Relaxed surfaces of Ge7Zn3P6 (P-42m)

Miller indices refer to the conventional cell with roughly a = 11.0 Å, c = 5.5 Å. A slab's termination, or an adsorbate's site, needn't be the most stable one. Unless it was free, the lattice is the bulk crystal's, which may come from another functional.

A (211) slab (42 Ge, 36 P and 18 Zn atoms), relaxed in r2SCAN with the first 37 atoms held:
96
Lattice="12.2585 0 0 -4.9404 14.721 0 0 0 24.5755" pbc="T T F"
Ge 4.775 3.741 10.288
P 0.617 2.247 10.629
P -0.585 5.956 10.646
P -1.851 9.683 10.686
P -3.131 13.366 10.674
Ge 2.424 0.852 11.104
Zn 1.189 4.506 11.127
Zn -0.046 8.213 11.104
Zn -1.281 11.919 11.08
P 5.442 14.209 11.547
P 9.178 3.04 11.579
Ge 7.974 6.754 11.603
Ge 6.728 10.522 11.553
Zn 11.032 1.684 12.03
Ge 9.861 5.259 11.979
Ge 8.597 9.056 12.043
Ge 7.278 12.835 12.088
P 6.724 0.265 12.413
Ge 2.968 11.299 12.418
P 5.458 3.9 12.537
Ge 4.192 7.56 12.5
Zn 7.318 2.495 12.933
Ge 4.848 9.855 12.933
Ge 3.613 13.591 12.883
Ge 6.083 6.119 12.983
P 3.039 1.043 13.344
P -0.712 12.071 13.346
P 1.76 4.759 13.427
P 0.492 8.426 13.397
Ge -0.052 14.301 13.72
Zn 3.605 3.305 13.836
Ge 1.099 10.654 13.823
Ge 2.305 7.026 13.947
P 11.598 1.93 14.332
P -1.853 5.532 14.288
P -3.055 9.241 14.305
P -4.321 12.968 14.345
P 1.716 2.558 6.814
P 0.459 6.332 6.825
P -1.83 13.686 6.84
P -0.928 10.067 6.932
Zn 1.885 4.696 7.672
Zn 0.582 8.461 7.726
P 7.795 10.901 7.695
Zn 3.237 1.094 7.756
Ge -0.56 12.167 7.797
P 6.723 14.429 7.934
Ge 0.18 1.815 8.336
Ge -1.118 5.736 8.328
Zn -3.656 13.058 8.258
Ge 6.397 4.1 8.402
Ge 9.208 7.225 8.405
Ge -2.659 9.659 8.444
Ge 10.482 3.372 8.477
P 4.185 11.717 8.554
P 7.941 0.592 8.798
Ge 5.527 8.077 8.919
Ge 6.041 10.45 9.153
Zn 4.848 13.932 9.219
Ge 8.29 2.759 9.347
Ge 7.168 6.315 9.254
P 2.954 5.131 9.724
P 1.76 8.812 9.69
P 0.628 12.474 9.723
P 4.256 1.476 9.828
Ge 2.5 11.034 10.002
Zn 6.141 0.044 10.1
Ge 3.547 7.363 10.09
Zn -2.535 11.478 14.744
Zn 1.165 0.517 14.763
Ge -0.04 4.107 14.764
Zn -1.283 7.801 14.829
P 7.938 2.561 15.247
Zn 8.404 4.781 15.18
P 6.753 6.397 15.227
Ge 6.021 12.193 15.348
Ge 4.373 13.951 15.318
Ge 5.506 9.823 15.368
Ge 7.576 8.55 15.921
Ge 9.96 1.547 16.091
Zn 4.694 5.744 16.094
Ge 0.608 14.697 16.128
P 4.397 3.454 16.153
P 2.953 7.243 16.191
Ge 1.854 10.733 16.231
Ge 2.348 13.068 16.299
Ge 2.355 2.793 16.868
Ge 6.309 2.199 16.986
P 0.508 4.205 17.049
Zn 0.868 6.582 17.002
Ge 3.715 9.315 17.044
Ge -0.39 10.161 17.032
Ge -1.485 13.832 16.982
P 1.687 0.593 17.178
P -0.987 8.01 17.241
P -2.187 11.653 17.186

A (211) slab (42 Ge, 36 P and 18 Zn atoms), relaxed in r2SCAN with the first 37 atoms held:
96
Lattice="12.2585 0 0 -4.9404 14.721 0 0 0 24.5755" pbc="T T F"
Ge 4.775 3.741 10.288
P 0.617 2.247 10.629
P -0.585 5.956 10.646
P -1.851 9.683 10.686
P -3.131 13.366 10.674
Ge 2.424 0.852 11.104
Zn 1.189 4.506 11.127
Zn -0.046 8.213 11.104
Zn -1.281 11.919 11.08
P 5.442 14.209 11.547
P 9.178 3.04 11.579
Ge 7.974 6.754 11.603
Ge 6.728 10.522 11.553
Zn 11.032 1.684 12.03
Ge 9.861 5.259 11.979
Ge 8.597 9.056 12.043
Ge 7.278 12.835 12.088
P 6.724 0.265 12.413
Ge 2.968 11.299 12.418
P 5.458 3.9 12.537
Ge 4.192 7.56 12.5
Zn 7.318 2.495 12.933
Ge 4.848 9.855 12.933
Ge 3.613 13.591 12.883
Ge 6.083 6.119 12.983
P 3.039 1.043 13.344
P -0.712 12.071 13.346
P 1.76 4.759 13.427
P 0.492 8.426 13.397
Ge -0.052 14.301 13.72
Zn 3.605 3.305 13.836
Ge 1.099 10.654 13.823
Ge 2.305 7.026 13.947
P 11.598 1.93 14.332
P -1.853 5.532 14.288
P -3.055 9.241 14.305
P -4.321 12.968 14.345
P 1.733 2.575 6.848
P -1.848 13.673 6.846
P 0.47 6.346 6.886
P -0.945 10.055 6.949
Zn 1.894 4.704 7.72
Zn 3.237 1.075 7.762
Zn 0.576 8.484 7.763
P 7.763 10.889 7.756
Ge -0.578 12.154 7.802
P 6.714 14.429 7.933
Ge 0.172 1.817 8.336
Ge -1.155 5.748 8.342
Zn -3.675 13.055 8.269
Ge 6.412 4.152 8.424
Ge 9.132 7.202 8.437
Ge 5.359 8.025 8.415
Ge 10.476 3.376 8.486
Ge -2.684 9.631 8.456
P 4.205 11.699 8.598
P 7.943 0.588 8.812
Ge 5.999 10.319 9.17
Zn 4.847 13.923 9.22
Ge 7.037 6.419 9.268
Ge 8.277 2.762 9.352
P 1.781 8.79 9.721
P 0.624 12.469 9.721
P 4.258 1.475 9.828
P 2.971 5.16 9.761
Ge 2.489 11.017 9.99
Zn 6.131 0.034 10.098
Ge 3.65 7.4 10.057
Zn -2.537 11.479 14.744
Zn 1.165 0.513 14.763
Ge -0.042 4.109 14.766
Zn -1.285 7.801 14.832
Zn 8.404 4.783 15.181
P 6.749 6.393 15.235
P 7.93 2.56 15.252
Ge 4.371 13.942 15.32
Ge 5.499 9.862 15.384
Ge 6.054 12.219 15.416
Ge 7.55 8.556 15.875
Ge 9.949 1.536 16.062
Zn 4.688 5.751 16.104
Ge 0.608 14.698 16.13
P 4.392 3.459 16.151
P 2.943 7.24 16.201
Ge 1.854 10.753 16.228
Ge 2.36 13.086 16.351
Ge 2.352 2.795 16.873
Ge 6.295 2.201 16.986
Zn 0.863 6.582 17.011
Ge 3.699 9.321 17.027
Ge -0.389 10.167 17.036
Ge -1.488 13.838 16.988
P 0.503 4.205 17.051
P 1.683 0.595 17.18
P -0.99 8.016 17.24
P -2.187 11.658 17.187

A (101) slab (42 Ge, 36 P and 18 Zn atoms), relaxed in r2SCAN with the first 52 atoms held:
96
Lattice="10.954 0 0 0 12.2585 0 0 0 29.835" pbc="T T F"
Ge 2.813 3.705 11.216
Ge 8.141 3.705 11.216
Zn 0 9.835 11.216
Ge 5.477 9.835 11.216
P 6.788 5.535 11.798
Ge 1.419 5.596 11.819
P 4.122 11.641 11.794
P 9.581 11.639 11.887
Ge 8.172 7.37 12.312
Ge 0 1.192 12.478
Zn 5.477 1.227 12.461
Ge 2.782 7.483 12.538
P 4.166 3.08 13.03
P 6.832 9.22 13.01
Ge 9.535 3.061 13.092
P 1.373 9.296 13.064
Ge 0 4.94 13.674
Zn 5.477 4.94 13.674
Zn 2.774 11.07 13.674
Zn 8.18 11.07 13.674
P 1.373 0.585 14.284
P 6.832 0.661 14.338
P 4.166 6.801 14.318
Ge 9.535 6.82 14.256
Ge 2.782 2.398 14.81
Ge 0 8.689 14.87
Zn 5.477 8.654 14.888
Ge 8.172 2.511 15.036
Ge 1.419 4.285 15.53
P 9.581 10.5 15.461
P 6.788 4.346 15.551
P 4.122 10.498 15.555
Zn 0 0.046 16.133
Ge 5.477 0.046 16.133
Ge 2.813 6.176 16.133
Ge 8.141 6.176 16.133
P 4.122 1.853 16.711
P 6.788 8.005 16.715
Ge 1.419 8.066 16.736
P 9.581 1.851 16.804
Ge 8.172 9.84 17.23
Ge 0 3.662 17.396
Zn 5.477 3.697 17.378
Ge 2.782 9.954 17.455
P 4.166 5.55 17.948
P 6.832 11.69 17.927
Ge 9.535 5.531 18.01
P 1.373 11.766 17.981
Zn 2.774 1.281 18.591
Zn 8.18 1.281 18.591
Ge 0 7.411 18.591
Zn 5.477 7.411 18.591
P 10.256 8.814 7.375
Ge 9.324 0.594 7.758
P 0.835 7.32 7.991
Ge 10.844 10.888 8.075
Zn 8.517 9.142 8.958
Ge 10.57 2.256 9.079
Ge 9.361 4.366 9.119
P 3.833 4.238 9.204
Zn 2.36 8.51 9.226
P 6.745 10.575 9.32
Zn 4.978 2.277 9.393
P 1.654 10.669 9.473
Ge 3.195 0.194 9.779
Ge 10.885 6.216 9.878
Ge 8.238 0.024 10.033
Zn 5.096 5.831 10.269
Ge 1.461 1.786 10.589
P 4.112 7.969 10.647
P 9.572 7.979 10.629
P 6.849 1.817 10.655
P 4.183 9.284 19.129
P 6.839 3.09 19.15
Ge 9.642 9.371 19.215
P 1.319 3.124 19.264
Zn 5.505 11.084 19.748
Ge 2.67 5.07 19.776
Ge 8.437 4.61 20.015
Ge 0.129 11.307 19.993
P 4.088 0.616 20.397
P 7.005 6.459 20.415
Zn 10.27 2.829 20.509
P 9.387 0.657 20.556
Ge 7.929 8.491 20.735
Ge 1.185 6.852 20.79
Ge 5.464 2.59 20.935
Ge 2.914 8.825 21.015
P 3.948 4.266 21.617
P 6.362 9.811 21.646
Ge 2.203 11.222 21.568
Zn 5.129 6.3 21.777
Ge 7.879 12.086 22.408
P 4.751 8.517 22.516
Ge 3.834 0.99 22.763
P 6.288 1.529 22.863

A (320) slab (56 Ge, 48 P and 24 Zn atoms), relaxed in r2SCAN with the first 48 atoms held:
128
Lattice="5.5028 0 0 0 39.4953 0 0 0 25.8048" pbc="T T F"
Ge 5.377 22.038 10.748
Ge 0.126 2.218 10.797
Zn 2.751 12.172 10.838
Ge 2.751 31.941 10.871
Ge 4.139 4.109 11.175
P 1.328 14.047 11.209
P 4.093 23.971 11.153
P 1.41 33.835 11.235
Zn 2.751 35.727 11.549
Ge 0 6.076 11.569
Zn 2.751 15.921 11.588
Zn 0 25.824 11.569
P 1.41 17.813 11.902
P 1.328 37.6 11.928
Ge 4.139 8.043 11.962
P 4.093 27.676 11.984
Ge 0.126 9.935 12.34
Ge 2.751 19.706 12.266
Zn 2.751 39.476 12.299
Ge 5.377 29.609 12.389
Ge 1.364 21.66 12.639
P 1.41 1.848 12.737
P 4.175 11.793 12.712
P 4.093 31.549 12.759
Ge 2.751 23.607 13.046
Ge 2.751 3.736 13.129
Ge 0 13.671 13.088
Zn 0 33.419 13.088
P 1.41 25.495 13.438
P 4.093 35.289 13.417
Ge 1.364 5.683 13.536
P 4.175 15.55 13.463
Ge 0.126 17.408 13.835
Ge 5.377 37.229 13.786
Ge 2.751 7.637 13.909
Zn 2.751 27.362 13.876
Ge 4.139 19.299 14.213
P 1.328 29.238 14.247
P 4.093 39.162 14.191
P 1.41 9.53 14.273
Zn 0 1.519 14.607
Zn 2.751 11.422 14.587
Ge 0 21.267 14.607
Zn 2.751 31.111 14.626
P 1.41 33.004 14.94
P 4.093 3.372 15.022
P 1.328 13.296 14.966
Ge 4.139 23.234 15
Ge 1.191 14.766 7.115
P 3.812 5.052 7.164
P 4.139 24.829 7.353
P 1.246 34.407 7.362
Ge 5.247 6.946 7.574
Ge 4.731 22.617 7.56
Ge 4.136 28.632 7.618
Zn 5.419 3.624 7.701
Ge 2.018 32.29 7.68
Ge 2.141 12.535 7.786
P 1.332 18.482 7.931
P 3.918 8.826 7.985
P 1.256 38.231 8.012
Ge 2.463 16.564 8.214
Ge 5.351 26.579 8.216
Zn 2.472 36.257 8.179
Ge 0.256 30.504 8.392
Zn 5.294 10.517 8.798
Zn 2.345 20.336 8.801
Zn 2.551 0.417 8.852
P 1.504 2.563 8.885
P 4.131 12.549 8.882
P 1.218 22.425 8.866
Ge 4.147 32.248 8.883
Ge 2.751 4.586 9.211
Zn 2.702 24.247 9.244
Ge 5.464 14.462 9.278
Ge 0.015 34.23 9.33
Ge 1.258 6.502 9.524
P 4.156 16.361 9.744
P 1.528 26.233 9.716
P 4.187 36.105 9.707
Ge 2.746 8.394 9.957
Zn 0.066 18.24 9.951
Ge 2.943 28.136 9.966
Ge 0.089 37.958 9.971
P 4.093 20.096 10.341
P 4.242 0.333 10.424
P 1.427 10.284 10.431
Ge 1.391 29.984 10.488
Ge 2.724 34.879 15.278
Zn 2.802 15.099 15.354
Ge 0.155 25.136 15.425
Ge 5.425 5.196 15.493
P 4.185 7.236 15.785
P 1.329 16.94 15.812
P 4.269 27.034 15.753
Ge 1.231 36.752 15.803
Ge 2.794 38.652 16.131
Zn 0.116 9.154 16.237
Ge 2.665 18.864 16.158
Ge 0.145 28.912 16.239
P 1.618 1.164 16.389
P 4.265 11.069 16.45
P 4.399 30.853 16.462
Ge 1.387 20.877 16.598
Ge 0.077 12.99 16.903
Ge 0.315 32.738 16.945
Zn 2.729 3.203 16.957
Ge 2.69 22.935 16.979
Zn 4.99 16.704 17.33
Zn 2.532 26.841 17.296
Zn 2.728 7.821 17.403
P 3.909 14.582 17.382
P 1.326 24.789 17.419
Ge 3.845 34.216 17.372
P 0.829 4.543 17.565
Ge 4.953 36.525 17.564
Ge 5.336 1.008 17.784
Zn 2.606 30.749 17.932
Ge 2.556 11.147 17.958
Ge 4.948 20.556 18.008
P 1.452 28.718 18.102
P 3.806 18.546 18.179
P 4.791 3.134 18.354
P 1.328 9.25 18.36
Ge 3.861 38.558 18.482
P 4.323 22.611 18.598
P 2.071 32.983 18.569
Ge 2.064 13.464 18.703
